Relaxed surfaces of BaAl2Si2 (Pnma)

Miller indices refer to the conventional cell with roughly a = 10.1 Å, b = 4.2 Å, c = 10.9 Å. A slab's termination, or an adsorbate's site, needn't be the most stable one. Unless it was free, the lattice is the bulk crystal's, which may come from another functional.

A (001) slab (8 Al, 4 Ba and 8 Si atoms), relaxed in RPBE:
20
Lattice="4.2878 0 0 0 10.2347 0 0 0 25.1352" pbc="T T F"
Ba 3.216 7.534 8.003
Si 1.072 5.048 8.123
Al 1.072 0.382 8.846
Si 3.216 1.554 9.139
Al 3.216 4.12 9.135
Si 1.072 8.648 10.338
Al 1.072 6.064 10.436
Al 3.216 9.879 11.02
Si 3.216 5.336 11.624
Ba 1.072 2.605 11.659
Si 3.216 0.219 13.511
Ba 1.072 7.723 13.476
Al 3.216 4.762 14.115
Al 1.072 0.946 14.699
Si 1.072 3.53 14.797
Si 3.216 6.672 15.996
Al 3.216 9.237 16
Al 1.072 5.5 16.289
Si 1.072 10.165 17.012
Ba 3.216 2.417 17.133

A (001) slab with N added as an adsorbate (16 Al, 8 Ba, 1 N and 16 Si atoms), relaxed in RPBE with the first 24 atoms held:
41
Lattice="8.5756 0 0 0 10.2347 0 0 0 25.1352" pbc="T T F"
Ba 3.216 7.534 6.753
Ba 7.504 7.534 6.753
Si 1.072 5.048 6.873
Si 5.36 5.048 6.873
Al 1.072 0.382 7.596
Al 5.36 0.382 7.596
Si 3.216 1.554 7.889
Si 7.504 1.554 7.889
Al 3.216 4.12 7.885
Al 7.504 4.12 7.885
Si 1.072 8.648 9.088
Si 5.36 8.648 9.088
Al 1.072 6.064 9.186
Al 5.36 6.064 9.186
Al 3.216 9.879 9.77
Al 7.504 9.879 9.77
Ba 1.072 2.605 10.409
Ba 5.36 2.605 10.409
Si 3.216 5.336 10.374
Si 7.504 5.336 10.374
Ba 1.072 7.723 12.226
Ba 5.36 7.723 12.226
Si 3.216 0.219 12.261
Si 7.504 0.219 12.261
Al 3.212 4.754 12.856
Al 7.509 4.754 12.856
Al 1.072 0.93 13.448
Al 5.36 0.954 13.477
Si 5.361 3.532 13.583
Si 1.073 3.523 13.697
Si 3.227 6.682 14.694
Si 7.489 6.682 14.694
Al 3.221 9.229 14.691
Al 7.499 9.229 14.691
Al 5.358 5.516 15.056
Al 1.07 5.642 15.273
N 1.068 3.811 15.487
Si 1.073 10.092 15.734
Si 5.36 10.085 15.744
Ba 3.184 2.407 16.029
Ba 7.536 2.405 16.03
